Relaxed point defects in Nd2MgZrO6 (P21/c)

Each is one defect in a periodic cell, named by the atoms that it adds and removes. Nearby atoms may have rearranged, and its site needn't be the most stable one. Unless it was free, the lattice is the bulk crystal's, which may come from another functional.

O in place of one Zr atom (Mg8Nd16O49Zr7, charge -3, atomic moments summing to 0.9 μB), loosely relaxed in r2SCAN:
80
Lattice="-11.1418 0 -0.0514 -5.5366 5.787 7.9847 5.5366 5.787 -7.9847" pbc="T T T"
Mg -0.079 5.805 -7.973
O -4.956 5.99 -6.221
Nd -2.87 5.42 -5.965
Nd 2.804 5.543 -6.029
O 0.5 5.993 -5.978
O -1.798 6.939 -4.455
O -7.515 7.004 -4.517
O -1.076 4.013 -4.428
O -7.077 4.341 -4.348
O -5.744 3.858 -4.225
Zr -0.108 5.832 -3.917
O -3.678 4.541 -3.678
O 1.58 4.634 -3.562
O 0.906 7.626 -3.633
O -4.5 7.763 -3.583
Nd -7.932 5.929 -2.433
Nd -3.299 6.208 -2.218
O -7.785 8.326 -2.059
O -2.152 2.644 -1.965
O -7.696 2.769 -2.043
Nd 0.098 3.284 -2.006
O -0.756 5.581 -1.987
O -2.225 8.5 -2.005
Nd 0.049 9.028 -1.98
Nd -5.535 9.064 -2.036
Nd -5.384 3.289 -1.935
O -5.825 5.558 -1.894
O -9.965 1.734 -0.64
O -9.429 4.673 -0.594
O -9.441 10.363 -0.58
O -3.771 4.656 -0.395
O -10.168 7.634 -0.373
O -4.512 7.602 -0.431
O -3.92 10.425 -0.439
O -4.414 1.754 -0.348
Mg 0.001 5.784 -0.051
Zr -8.357 8.6 -0.085
Mg 0.022 0.032 -0.042
Zr -8.394 2.946 -0.031
Zr -2.675 2.94 0.043
Zr -2.796 8.668 -0.01
Mg -5.509 5.785 0.063
O -6.701 9.812 0.345
O -1.685 1.13 0.407
O -7.289 1.183 0.416
O -1.123 9.843 0.377
O -6.662 4.062 0.451
O -7.2 6.954 0.469
O -1.681 6.993 0.52
O -1.02 4.017 0.567
Nd -11.19 8.354 1.791
O -8.955 3.172 1.948
Nd -5.668 8.403 1.942
O -8.888 8.811 1.932
Nd -5.655 2.526 1.973
O -3.397 3.168 2.004
Nd -8.275 5.478 1.972
Nd -2.602 5.455 2.023
O -10.533 6.06 1.969
O -4.881 6.059 2.002
O -3.382 8.933 1.995
Nd -11.209 2.26 2.325
O -6.66 4.097 3.485
O -12.755 7.03 3.507
O -7.174 6.954 3.489
O -12.252 4.129 3.622
Mg -2.858 2.914 4.004
Mg -8.34 2.969 3.959
Zr -5.53 5.794 3.972
Zr -11.084 5.852 3.978
Mg -8.274 8.61 3.969
Mg -2.854 8.649 3.986
O -9.392 4.728 4.386
O -3.858 4.663 4.461
O -9.897 7.464 4.542
O -4.42 7.507 4.479
O -11.681 5.629 5.986
O -6.146 5.566 5.961
Nd -8.424 6.129 6.042
Nd -13.967 6.163 5.966

O in place of one Zr atom (Mg8Nd16O49Zr7, charge -5, atomic moments summing to 0.9 μB), loosely relaxed in r2SCAN:
80
Lattice="-11.1418 0 -0.0514 -5.5366 5.787 7.9847 5.5366 5.787 -7.9847" pbc="T T T"
O -5.13 5.965 -6.197
O 0.706 5.963 -6.002
Nd 3.14 5.445 -5.86
Nd -2.985 5.519 -5.948
O -6.734 3.894 -4.524
O -0.984 3.97 -4.498
O -1.7 6.899 -4.468
O -7.461 7.035 -4.465
Zr 0.006 5.712 -4.021
O -3.63 4.603 -3.746
O -4.41 7.727 -3.677
O 0.983 7.566 -3.597
O 1.706 4.618 -3.528
Nd -5.434 3.604 -2.603
Nd -8.152 6.149 -2.293
O -5.703 6.156 -2.283
Nd -3.102 6.194 -2.244
O -7.718 2.465 -2.135
O -2.142 2.627 -2.054
O -0.678 5.541 -2.057
O -7.815 8.52 -2.065
Nd -5.51 8.903 -2.086
O -2.212 8.481 -2.034
Nd 0.051 9.032 -2.014
Nd 0.133 3.219 -1.917
O -6.88 4.642 -1.252
O -4.443 1.731 -0.611
O -9.485 4.631 -0.552
O -3.883 4.671 -0.556
O -3.922 10.38 -0.598
O -9.89 1.757 -0.545
O -10.068 7.569 -0.474
O -9.494 10.391 -0.513
O -4.498 7.601 -0.37
Zr -8.109 3.092 -0.189
Mg -0.001 0.058 -0.076
Zr -2.844 2.898 -0.078
Mg -0.006 5.79 -0.096
Zr -8.355 8.68 -0.057
Mg -5.547 0.023 -0.03
Mg -5.626 5.676 0.011
Zr -2.803 8.708 -0.042
O -1.73 1.156 0.379
O -1.11 4.005 0.417
O -7.232 6.99 0.435
O -1.66 7 0.424
O -6.689 9.849 0.37
O -1.097 9.83 0.361
O -7.18 1.243 0.467
O -6.727 4.117 1.016
O -8.968 3.129 1.915
O -3.432 3.182 1.92
Nd -2.597 5.433 1.893
O -10.644 6.006 1.892
Nd -11.215 8.358 1.875
Nd -5.611 8.357 1.867
O -8.928 8.884 1.926
Nd -8.374 5.47 1.998
O -4.863 6.048 1.983
O -3.359 8.912 1.962
Nd -11.172 2.374 2.116
Nd -5.655 2.472 2.09
O -12.831 6.888 3.443
O -12.258 4.074 3.473
O -7.197 6.92 3.468
O -6.581 4.014 3.711
Mg -2.831 2.937 3.938
Mg -8.307 2.96 3.917
Zr -11.159 5.791 3.941
Zr -5.516 5.793 3.941
Mg -8.212 8.664 3.907
Mg -2.781 8.605 3.969
O -9.388 4.733 4.279
O -9.978 7.492 4.269
O -3.865 4.64 4.437
O -4.447 7.507 4.458
O -11.692 5.501 5.912
Nd -8.443 6.141 5.937
O -6.128 5.621 5.963
Nd -13.977 6.101 5.979

Nd in place of one O atom (Mg8Nd17O47Zr8, charge +1), loosely relaxed in r2SCAN:
80
Lattice="-11.1418 0 -0.0514 -5.5366 5.787 7.9847 5.5366 5.787 -7.9847" pbc="T T T"
Nd -5.028 4.503 -6.017
Nd 2.785 5.54 -5.95
Nd -2.293 5.607 -5.977
O 0.448 6.053 -5.996
O -6.816 4.315 -4.452
O -7.243 7.09 -4.542
O -1.037 4.087 -4.398
O -1.625 7.031 -4.336
Mg -8.328 2.933 -4.088
Mg -2.761 2.917 -4.001
Mg -8.375 8.702 -4.008
Mg -2.794 8.7 -3.957
Zr 0.056 5.841 -3.928
Zr -5.68 6.07 -3.808
O -3.975 4.682 -3.637
O 1.676 4.666 -3.52
O 1.161 7.518 -3.476
O -4.435 7.613 -3.413
O -7.707 2.663 -2.082
Nd -5.456 3.232 -2.135
Nd 0.077 3.208 -2.106
O -2.216 2.672 -2.043
O -0.622 5.552 -2.002
Nd -2.872 6.131 -1.983
O -7.792 8.479 -1.998
Nd 0.067 9.002 -1.989
O -6.195 5.551 -1.915
Nd -8.469 6.116 -1.944
O -2.175 8.469 -1.934
Nd -5.537 9.052 -1.888
O -4.448 1.726 -0.564
O -10.002 1.752 -0.624
O -9.502 4.538 -0.574
O -3.907 4.613 -0.479
O -10.057 7.407 -0.464
O -3.898 10.433 -0.469
O -9.562 10.454 -0.49
O -4.5 7.566 -0.374
Mg -0.071 0.227 -0.288
Mg -5.525 0.061 -0.077
Zr -8.336 2.891 -0.088
Mg -0.024 5.585 -0.095
Zr -2.799 2.875 -0.044
Mg -5.584 5.784 -0.002
Zr -8.432 8.719 -0.008
Zr -2.825 8.723 0.045
O -7.165 1.218 0.357
O -1.146 4.012 0.398
O -6.717 4.089 0.437
O -1.762 6.859 0.407
O -7.307 6.957 0.423
O -6.67 9.869 0.355
O -1.656 1.177 0.455
O -1.161 9.89 0.513
Nd -11.202 7.72 1.696
Nd -11.169 2.704 1.937
O -8.857 3.052 1.944
O -10.525 5.581 1.912
Nd -5.722 8.347 1.948
Nd -5.664 2.653 1.969
O -3.408 3.085 1.965
Nd -8.19 5.405 1.996
Nd -2.763 5.399 2.003
O -5.023 5.97 1.972
O -8.645 8.929 2.039
O -3.438 8.962 2.008
O -12.308 4.068 3.506
O -6.676 4.074 3.535
O -12.827 6.889 3.481
O -7.218 6.947 3.55
Zr -11.145 5.711 3.976
Zr -5.547 5.805 3.974
O -10.015 7.465 4.278
O -9.458 4.601 4.419
O -3.901 4.62 4.431
O -4.408 7.494 4.416
O -6.213 5.544 5.924
O -11.694 5.59 5.947
Nd -13.973 6.126 5.889
Nd -8.467 6.117 5.903

Nd in place of one O atom (Mg8Nd17O47Zr8, charge +3), loosely relaxed in r2SCAN:
80
Lattice="-11.1418 0 -0.0514 -5.5366 5.787 7.9847 5.5366 5.787 -7.9847" pbc="T T T"
Nd -5.002 4.737 -6.228
Nd -2.219 5.558 -5.958
O 0.413 6.02 -5.993
Nd 2.74 5.519 -5.949
O -6.608 4.184 -4.662
O -7.237 6.977 -4.478
O -1.057 4.087 -4.414
O -1.612 7.017 -4.334
Mg -8.334 2.927 -4.067
Mg -8.377 8.68 -4.001
Mg -2.793 8.688 -3.984
Zr 0.072 5.861 -3.916
O -3.98 4.723 -3.683
Zr -5.637 6.031 -3.705
O 1.74 4.684 -3.587
O 1.17 7.514 -3.458
O -4.455 7.587 -3.394
O -7.727 2.676 -2.089
Nd -5.46 3.175 -2.065
Nd 0.085 3.235 -2.111
O -2.186 2.648 -2.035
O -0.548 5.573 -1.981
Nd -2.811 6.105 -1.976
O -2.178 8.442 -1.964
O -7.81 8.492 -1.976
Nd 0.069 9.001 -1.971
O -6.245 5.55 -1.902
Nd -8.522 6.121 -1.935
Nd -5.529 9.058 -1.883
O -10.015 1.746 -0.631
O -4.409 1.7 -0.523
O -9.493 4.576 -0.521
O -3.898 4.572 -0.494
O -3.902 10.425 -0.464
O -10.08 7.513 -0.378
O -4.493 7.554 -0.379
O -9.573 10.484 -0.424
Mg -5.524 0.061 -0.07
Zr -8.347 2.893 -0.066
Zr -2.756 2.864 -0.034
Mg -0.019 5.648 -0.025
Mg -5.57 5.769 0.011
Zr -8.349 8.669 0.006
Zr -2.822 8.711 -0.014
O -7.169 1.219 0.366
O -1.13 4.021 0.419
O -6.709 4.074 0.408
O -1.75 6.858 0.412
O -7.283 6.972 0.433
O -6.653 9.836 0.409
O -1.108 9.852 0.422
O -1.553 1.16 0.564
Nd -11.413 7.886 1.847
O -8.895 3.078 1.942
O -10.592 5.751 1.946
Nd -11.179 2.691 1.989
Nd -5.657 2.665 1.956
O -3.374 3.041 1.976
Nd -8.252 5.429 1.973
Nd -2.75 5.363 2.001
O -4.989 5.953 1.955
Nd -5.605 8.326 1.987
O -3.324 8.931 1.997
O -8.925 8.957 1.989
O -12.305 4.045 3.543
O -6.709 4.087 3.47
O -12.826 6.886 3.494
O -7.225 6.97 3.482
Zr -5.575 5.781 3.936
Mg -8.332 8.69 3.938
Zr -11.15 5.687 3.99
O -10.027 7.459 4.345
O -9.483 4.577 4.407
O -3.918 4.62 4.445
O -4.433 7.506 4.386
O -6.291 5.501 5.853
Nd -13.968 6.13 5.878
Nd -8.522 6.117 5.866
O -11.696 5.589 5.974
Mg -5.687 6.084 7.515

Nd in place of one O atom (Mg8Nd17O47Zr8, charge +5), loosely relaxed in r2SCAN:
80
Lattice="-11.1418 0 -0.0514 -5.5366 5.787 7.9847 5.5366 5.787 -7.9847" pbc="T T T"
Mg 0.111 5.856 -7.768
Nd 3.083 5.097 -6.067
O -5.048 5.95 -6.065
Nd -2.745 5.47 -6.029
O 0.79 6.156 -5.923
Mg 2.038 7.381 -5.221
O -7.366 6.927 -4.635
O -6.637 4.053 -4.536
O -1.106 4.106 -4.457
O -1.671 6.948 -4.446
Mg -2.767 2.975 -3.973
Zr -0.018 5.755 -3.988
Zr -5.596 5.854 -4.025
O -4.775 7.786 -3.835
O 1.684 4.583 -3.623
O -3.9 4.756 -3.62
O 1.204 7.53 -3.484
O -7.683 2.662 -2.059
Nd 0.123 3.19 -2.063
O -6.167 5.646 -2.065
O -2.35 8.418 -2.077
O -0.492 5.557 -1.99
Nd -2.745 6.018 -2.024
Nd -8.495 6.075 -2.031
Nd 0.055 8.977 -1.952
O -2.194 2.873 -1.916
Nd -5.435 3.355 -1.949
O -7.518 8.266 -1.899
Nd -5.234 9.024 -1.838
O -4.45 1.782 -0.452
O -9.532 4.558 -0.528
O -9.937 7.538 -0.47
O -10.043 1.783 -0.396
O -3.879 4.702 -0.441
O -9.41 10.411 -0.412
O -3.829 10.423 -0.386
O -4.351 7.423 -0.329
Zr -8.305 2.981 -0.117
Mg -5.611 5.857 -0.051
Zr -2.705 8.619 -0.08
Mg -11.118 11.544 -0.053
Mg -11.08 5.753 0.013
Zr -8.268 8.695 -0.008
Zr -2.789 2.98 0.064
O -6.675 4.144 0.305
O -1.522 6.989 0.281
O -7.205 1.176 0.383
O -1.031 9.783 0.37
O -6.562 9.904 0.394
O -1.752 1.199 0.512
O -7.172 7.02 0.537
O -1.202 4.134 0.832
Nd -10.948 2.468 1.731
Nd -2.911 5.859 1.717
O -8.711 3.137 1.935
Nd -11.089 8.382 1.87
Nd -5.968 2.713 1.971
Nd -8.131 5.561 2.037
O -10.421 5.997 1.999
Nd -5.634 8.378 1.998
O -3.271 8.651 1.959
O -8.829 8.891 2.002
O -3.569 3.33 2.053
O -5.166 6.01 2.052
O -12.73 6.869 3.342
O -6.71 4.12 3.623
O -7.232 7.012 3.736
Zr -10.952 6.015 3.949
Mg -13.816 8.599 3.949
Mg -8.404 2.956 3.975
Nd -13.395 3.426 4.136
Zr -5.58 5.828 4.079
O -9.476 4.711 4.524
O -4.341 7.463 4.5
O -9.982 7.614 4.526
O -3.97 4.651 4.709
O -12.137 4.995 5.31
O -6.133 5.599 6.079
Nd -14.027 6.18 6.09
Nd -8.338 6.228 6.067

Nd in place of one O atom (Mg8Nd17O47Zr8, charge -1), loosely relaxed in r2SCAN:
80
Lattice="-11.1418 0 -0.0514 -5.5366 5.787 7.9847 5.5366 5.787 -7.9847" pbc="T T T"
Nd 2.902 5.483 -5.964
Nd -2.308 5.578 -6.006
O 0.527 6.045 -6.004
Nd -4.952 4.277 -5.911
O -6.781 4.19 -4.396
O -7.31 7.045 -4.406
O -1.605 7.022 -4.367
O -0.923 4.057 -4.325
Mg -8.348 2.917 -4.052
Mg -2.794 8.698 -3.975
Mg -2.708 2.919 -3.946
Zr 0.087 5.832 -3.946
Zr -5.626 5.985 -3.922
O -3.96 4.568 -3.521
O 1.729 4.679 -3.521
O -4.444 7.603 -3.461
O 1.125 7.563 -3.509
O -7.759 2.642 -2.053
Nd -5.478 3.245 -2.087
Nd 0.115 3.216 -2.076
O -2.148 2.677 -2.008
O -0.608 5.534 -2.011
Nd -2.878 6.118 -1.995
Nd -8.425 6.159 -1.997
O -7.9 8.528 -1.977
O -2.169 8.479 -1.998
Nd 0.068 9.029 -2.002
Nd -5.639 9.071 -1.974
O -6.185 5.586 -1.941
O -9.472 4.569 -0.57
O -10.031 1.753 -0.511
O -4.467 1.764 -0.513
O -3.951 4.59 -0.486
O -10.153 7.43 -0.506
O -3.929 10.453 -0.53
O -4.624 7.618 -0.419
O -9.541 10.468 -0.398
Mg -0.093 0.156 -0.157
Mg -5.514 0.056 -0.092
Zr -8.345 2.901 -0.069
Mg -0.002 5.597 -0.094
Zr -2.896 8.727 -0.07
Zr -2.792 2.891 -0.046
Mg -5.601 5.803 -0.015
Zr -8.508 8.677 0.068
O -2.024 6.7 0.201
O -6.64 9.87 0.257
O -7.15 1.233 0.351
O -1.757 1.154 0.377
O -1.109 3.997 0.435
O -7.36 6.928 0.417
O -1.136 9.896 0.426
O -6.718 4.088 0.456
Nd -11.686 7.829 1.508
O -10.562 5.757 1.897
Nd -5.759 8.385 1.895
Nd -11.181 2.638 1.974
Nd -5.633 2.627 1.972
O -8.896 3.073 1.959
O -3.371 3.104 1.988
Nd -8.245 5.424 2.019
Nd -2.757 5.389 2.008
O -5.002 6.02 1.961
O -3.351 8.905 1.972
O -8.3 9.046 2.072
O -6.648 4.082 3.531
O -12.834 6.885 3.489
O -7.208 6.95 3.546
O -12.236 4.058 3.559
Zr -11.083 5.823 3.939
Mg -13.918 2.927 3.98
Zr -5.536 5.83 3.965
O -3.876 4.646 4.418
O -9.413 4.653 4.359
O -4.381 7.494 4.45
O -9.906 7.454 4.468
O -11.697 5.626 5.918
O -6.136 5.59 5.942
Nd -13.967 6.095 5.939
Nd -8.425 6.123 5.938

Nd in place of one O atom (Mg8Nd17O47Zr8, charge -3), loosely relaxed in r2SCAN:
80
Lattice="-11.1418 0 -0.0514 -5.5366 5.787 7.9847 5.5366 5.787 -7.9847" pbc="T T T"
O -4.896 6.079 -6.174
Nd -2.713 5.35 -6.084
Nd 2.868 5.415 -5.968
O 0.61 6.091 -6.007
O -1.791 6.85 -4.558
O -6.685 4.005 -4.542
O -1.077 4.062 -4.407
Zr -5.517 5.756 -4.207
Zr -0.029 5.881 -4.035
Mg -2.792 8.639 -3.99
O 0.539 7.835 -3.876
O -3.876 4.519 -3.669
O 1.625 4.634 -3.593
O -4.229 7.308 -3.49
Nd -6.521 7.92 -3.017
Nd -5.492 3.189 -2.175
O -8.753 8.177 -2.232
O -7.831 2.802 -2.053
Nd 0.049 3.258 -2.079
O -6.121 5.556 -2.085
Nd -2.916 6.059 -2.056
O -2.208 2.709 -2.03
O -0.524 5.701 -2.008
Nd -8.403 5.805 -1.905
O -2.19 8.443 -1.943
Nd 0.168 8.903 -1.805
Nd -4.973 9.356 -1.508
O -10.047 1.703 -0.602
O -4.012 4.537 -0.621
O -4.497 1.789 -0.526
O -9.67 4.483 -0.473
O -9.327 10.415 -0.51
O -4.242 7.31 -0.327
Zr -8.168 8.643 -0.257
O -10.01 7.468 -0.161
O -3.528 10.691 -0.22
Mg -11.106 11.552 -0.073
Mg -5.523 0.157 0.047
Zr -8.418 2.87 -0.025
Zr -2.868 2.926 -0.011
Mg -11.173 5.772 -0.003
Mg -5.553 5.76 -0.047
Zr -2.65 8.647 0.092
O -7.265 1.188 0.404
O -6.836 4.148 0.355
O -1.272 4.163 0.379
O -7.17 6.932 0.445
O -6.499 9.867 0.437
O -1.648 1.261 0.482
O -0.929 9.764 0.511
O -1.545 6.992 0.605
Nd -11.227 2.615 1.768
Nd -5.836 2.606 1.938
O -3.599 3.234 1.887
O -8.739 8.833 1.904
O -8.91 3.106 1.97
Nd -8.288 5.506 2.023
Nd -2.726 5.541 2.013
O -10.599 5.765 2.032
O -5.022 5.956 2.017
Nd -11.007 8.2 2.012
Nd -5.676 8.303 2.028
O -3.398 8.874 2.025
O -12.534 4.029 3.326
O -6.788 4.15 3.426
O -12.844 6.851 3.643
O -7.215 6.972 3.578
Mg -3.266 2.955 3.818
Mg -8.307 8.665 3.936
Zr -11.201 5.495 4.039
Zr -5.594 5.735 4.02
Mg -2.766 8.661 3.969
O -10.005 7.455 4.283
O -9.319 4.672 4.445
O -4.483 7.523 4.417
O -3.894 4.721 4.451
Nd -13.934 6.159 5.909
Nd -8.407 6.198 5.942
O -6.163 5.486 6.016
O -11.597 5.809 6.053

Nd in place of one O atom (Mg8Nd17O47Zr8, charge +2, atomic moments summing to 0.8 μB), loosely relaxed in r2SCAN:
80
Lattice="-11.1418 0 -0.0514 -5.5366 5.787 7.9847 5.5366 5.787 -7.9847" pbc="T T T"
Nd -5.008 4.683 -6.141
Nd -2.247 5.587 -5.979
O 0.447 6.037 -5.996
Nd 2.772 5.505 -5.948
O -6.688 4.134 -4.567
O -7.258 7.005 -4.506
O -1.049 4.093 -4.412
O -1.604 7.032 -4.352
Mg -8.343 2.927 -4.059
Mg -2.786 2.914 -4.033
Mg -8.375 8.681 -4.007
Mg -2.789 8.694 -3.98
Zr 0.073 5.859 -3.923
Zr -5.655 6.059 -3.767
O -3.973 4.702 -3.664
O 1.719 4.678 -3.56
O 1.167 7.52 -3.457
O -4.434 7.602 -3.399
O -7.727 2.666 -2.079
Nd -5.467 3.205 -2.11
Nd 0.077 3.235 -2.102
O -2.2 2.665 -2.044
O -0.57 5.578 -1.987
Nd -2.834 6.103 -1.988
O -2.17 8.445 -1.959
O -7.8 8.48 -1.986
Nd 0.071 9.003 -1.963
O -6.244 5.503 -1.913
Nd -8.497 6.118 -1.932
Nd -5.53 9.042 -1.883
O -4.417 1.707 -0.552
O -10.012 1.769 -0.642
O -9.495 4.58 -0.523
O -3.899 4.588 -0.486
O -3.89 10.424 -0.469
O -9.561 10.474 -0.466
O -10.084 7.509 -0.379
O -4.49 7.548 -0.386
Mg -5.513 0.06 -0.076
Zr -8.343 2.898 -0.072
Zr -2.774 2.864 -0.041
Mg -0.024 5.656 -0.034
Mg -5.582 5.767 -0.004
Zr -8.378 8.694 -0.004
Zr -2.814 8.71 -0.005
O -7.152 1.232 0.365
O -1.134 4.02 0.404
O -6.721 4.087 0.435
O -1.76 6.859 0.42
O -7.284 6.975 0.42
O -6.65 9.845 0.391
O -1.593 1.161 0.517
O -1.109 9.852 0.464
Nd -11.177 2.665 1.941
O -8.894 3.089 1.944
O -10.586 5.73 1.942
Nd -11.431 7.857 1.875
Nd -5.656 2.671 1.959
O -3.383 3.06 1.97
Nd -8.247 5.444 1.974
Nd -2.756 5.368 1.998
O -5 5.962 1.956
Nd -5.642 8.334 1.974
O -8.83 8.93 2.006
O -3.36 8.928 1.998
O -12.288 4.028 3.527
O -6.699 4.088 3.494
O -12.843 6.858 3.511
O -7.222 6.966 3.507
Zr -5.566 5.789 3.946
Zr -11.143 5.675 3.991
O -10.034 7.457 4.314
O -9.466 4.586 4.412
O -3.905 4.621 4.425
O -4.434 7.507 4.394
O -6.253 5.524 5.881
Nd -13.975 6.13 5.881
Nd -8.491 6.122 5.878
O -11.699 5.575 5.967
Mg -5.634 6.061 7.582

Nd in place of one O atom (Mg8Nd17O47Zr8, charge +4, atomic moments summing to 0.4 μB), loosely relaxed in r2SCAN:
80
Lattice="-11.1418 0 -0.0514 -5.5366 5.787 7.9847 5.5366 5.787 -7.9847" pbc="T T T"
Mg -5.594 5.778 -8.023
Mg 0.1 5.851 -7.785
O -5.044 5.998 -6.05
Nd 3.096 5.078 -6.024
Nd -2.743 5.503 -6.032
O 0.845 6.219 -5.951
Mg 2.159 7.415 -5.283
O -7.273 6.986 -4.584
O -6.627 4.023 -4.501
O -1.624 6.995 -4.504
O -1.103 4.138 -4.446
Mg -2.787 2.948 -3.998
Zr -5.551 5.841 -4.012
Zr 0.008 5.796 -4.021
O 1.717 4.638 -3.676
O -3.898 4.678 -3.617
O -4.479 7.545 -3.588
O 1.247 7.582 -3.537
O -6.177 5.587 -2.057
Nd -2.805 6.062 -2.066
O -7.739 2.71 -2.039
O -2.226 2.767 -2
Nd -5.469 3.296 -2.03
Nd 0.055 3.269 -1.987
O -0.482 5.657 -2.039
Nd -8.465 6.059 -2.046
O -2.264 8.455 -2.048
Nd 0.058 8.992 -1.933
O -7.438 8.216 -1.832
Nd -5.195 8.998 -1.848
O -4.46 1.739 -0.538
O -9.487 4.617 -0.526
O -3.906 4.668 -0.485
O -9.911 7.554 -0.48
O -10.073 1.807 -0.395
O -4.321 7.401 -0.353
O -9.396 10.42 -0.432
O -3.837 10.396 -0.384
Zr -8.34 2.986 -0.068
Mg -11.07 5.79 -0.052
Zr -2.688 8.606 -0.055
Zr -2.798 2.96 -0.036
Mg -5.603 5.837 -0.041
Zr -8.244 8.705 0.017
O -1.511 6.983 0.326
O -7.196 1.215 0.401
O -1.087 4.046 0.363
O -6.709 4.161 0.367
O -1.014 9.778 0.416
O -6.576 9.926 0.481
O -1.803 1.199 0.594
O -7.147 7.03 0.594
Nd -11.084 2.547 1.76
Nd -2.839 5.765 1.753
Nd -11.079 8.347 1.93
Nd -5.898 2.756 1.975
O -8.819 3.135 1.957
O -3.444 3.369 2.01
Nd -8.204 5.555 2.023
O -10.507 5.974 1.955
Nd -5.629 8.369 2.037
O -3.269 8.662 1.976
O -8.849 8.908 2.002
O -5.081 6.001 2.069
O -12.828 6.85 3.451
O -6.734 4.145 3.589
O -7.273 6.999 3.668
Zr -11.072 5.872 3.919
Mg -8.363 2.933 3.976
Mg -13.869 8.614 3.969
Zr -5.616 5.863 4.079
Nd -13.454 3.442 4.271
O -10.054 7.531 4.417
O -9.512 4.649 4.508
O -4.441 7.539 4.513
O -4.022 4.713 4.717
O -12.146 5.033 5.494
Nd -8.404 6.171 6.012
O -6.181 5.596 6.089
Nd -14.068 6.253 6.072

Nd in place of one O atom (Mg8Nd17O47Zr8, charge -2, atomic moments summing to 0.7 μB), loosely relaxed in r2SCAN:
80
Lattice="-11.1418 0 -0.0514 -5.5366 5.787 7.9847 5.5366 5.787 -7.9847" pbc="T T T"
O -4.902 6.054 -6.18
Nd -2.696 5.359 -6.081
Nd 2.833 5.429 -5.978
O 0.584 6.089 -6.006
O -6.696 4.007 -4.538
O -1.791 6.867 -4.548
O -1.083 4.057 -4.408
Zr -5.509 5.714 -4.233
Zr -0.055 5.873 -4.027
Mg -2.802 8.648 -3.987
O 0.585 7.805 -3.862
O -3.882 4.51 -3.657
O 1.632 4.661 -3.605
O -4.249 7.304 -3.53
Nd -6.477 7.993 -3.067
Nd -5.491 3.179 -2.16
O -8.664 8.076 -2.191
O -7.843 2.835 -2.055
Nd 0.038 3.254 -2.07
O -6.1 5.573 -2.095
Nd -2.936 6.074 -2.055
O -2.209 2.699 -2.034
O -0.544 5.692 -2.007
Nd -8.372 5.736 -1.932
O -2.189 8.445 -1.94
Nd 0.17 8.892 -1.821
Nd -5.001 9.384 -1.461
O -10.052 1.712 -0.589
O -4.001 4.549 -0.61
O -4.497 1.791 -0.517
O -9.657 4.504 -0.462
O -9.328 10.406 -0.528
O -4.26 7.342 -0.322
O -10.06 7.516 -0.152
Zr -8.202 8.646 -0.22
O -3.529 10.687 -0.213
Mg -11.112 11.538 -0.079
Zr -8.413 2.872 -0.018
Zr -2.865 2.927 -0.02
Mg -5.546 5.767 -0.047
Mg -0.031 5.783 0.046
Mg -5.54 0.177 0.051
Zr -2.637 8.641 0.095
O -6.829 4.153 0.345
O -7.27 1.199 0.412
O -1.254 4.15 0.371
O -7.189 6.931 0.395
O -6.515 9.872 0.449
O -1.652 1.25 0.463
O -0.936 9.762 0.509
O -1.563 6.982 0.61
Nd -11.227 2.604 1.727
Nd -5.82 2.615 1.947
O -3.577 3.222 1.89
O -8.744 8.833 1.907
O -8.921 3.122 1.967
Nd -8.287 5.504 2.014
Nd -2.719 5.526 2.016
O -10.59 5.797 2.035
O -5.021 5.952 2.014
Nd -11.014 8.208 2.009
Nd -5.67 8.3 2.033
O -3.403 8.886 2.023
O -12.473 4.023 3.319
O -6.787 4.141 3.439
O -12.85 6.853 3.645
O -7.21 6.961 3.572
Mg -3.248 2.93 3.81
Mg -8.307 8.657 3.938
Zr -11.191 5.539 4.045
Zr -5.587 5.728 4.018
Mg -2.769 8.662 3.96
O -10.005 7.451 4.296
O -4.481 7.521 4.419
O -9.351 4.651 4.474
O -3.883 4.69 4.457
Nd -13.951 6.175 5.906
Nd -8.39 6.187 5.949
O -6.149 5.479 6.012
O -11.622 5.832 6.062

Nd in place of one O atom (Mg8Nd17O47Zr8, charge -4, atomic moments summing to 0.7 μB), loosely relaxed in r2SCAN:
80
Lattice="-11.1418 0 -0.0514 -5.5366 5.787 7.9847 5.5366 5.787 -7.9847" pbc="T T T"
O -4.853 6.078 -6.189
Nd -2.668 5.358 -6.037
O 0.6 6.118 -5.996
Nd 2.851 5.421 -5.924
O -6.66 3.973 -4.536
O -1.786 6.872 -4.53
O -1.057 4.052 -4.378
Zr -5.526 5.768 -4.221
Zr 0.054 5.936 -3.998
Mg -2.787 8.652 -3.991
O 0.416 7.991 -3.865
O -3.859 4.52 -3.66
O 1.605 4.488 -3.608
O -4.241 7.332 -3.501
Nd -6.537 7.91 -3.037
Nd -5.47 3.219 -2.19
O -8.756 8.189 -2.211
O -7.8 2.777 -2.06
Nd 0.041 3.261 -2.116
O -6.102 5.565 -2.081
Nd -2.912 6.076 -2.073
O -2.217 2.688 -2.026
O -0.532 5.711 -1.992
Nd -8.439 5.785 -2.021
O -2.208 8.467 -1.938
Nd 0.16 8.897 -1.767
Nd -4.989 9.343 -1.51
O -10.048 1.708 -0.612
O -3.991 4.545 -0.613
O -4.495 1.785 -0.542
O -9.666 4.487 -0.507
O -9.326 10.414 -0.511
O -4.241 7.314 -0.331
Zr -8.179 8.642 -0.242
O -3.546 10.685 -0.21
Zr -8.416 2.887 -0.052
Mg -5.556 5.769 -0.062
O -10.022 7.48 -0.128
Mg -11.098 11.547 -0.065
Zr -2.868 2.915 -0.005
Mg -0.03 5.765 0.045
Mg -5.524 0.164 0.051
Zr -2.654 8.653 0.105
O -6.827 4.156 0.35
O -7.272 1.193 0.407
O -1.268 4.147 0.38
O -7.156 6.955 0.439
O -1.653 1.246 0.491
O -0.919 9.758 0.513
O -6.496 9.873 0.452
O -1.551 6.984 0.605
Nd -11.202 2.599 1.745
Nd -5.874 2.619 1.949
O -3.612 3.224 1.886
O -8.734 8.832 1.915
O -8.897 3.118 1.951
Nd -8.284 5.53 1.999
Nd -2.731 5.521 2.01
O -10.598 5.755 2.029
O -5.021 5.96 2.012
Nd -11.005 8.19 2.02
O -3.388 8.855 2.031
Nd -5.669 8.321 2.053
O -12.512 4.006 3.312
O -6.841 4.207 3.39
O -12.84 6.833 3.634
O -7.201 6.984 3.577
Mg -3.319 2.919 3.826
Mg -8.296 8.668 3.943
Zr -11.206 5.482 4.038
Zr -5.589 5.724 4.017
Mg -2.754 8.625 3.968
O -9.999 7.444 4.281
O -3.868 4.733 4.426
O -4.468 7.482 4.431
O -9.338 4.658 4.458
Nd -13.938 6.15 5.917
Nd -8.415 6.185 5.946
O -6.164 5.477 6.017
O -11.599 5.798 6.056
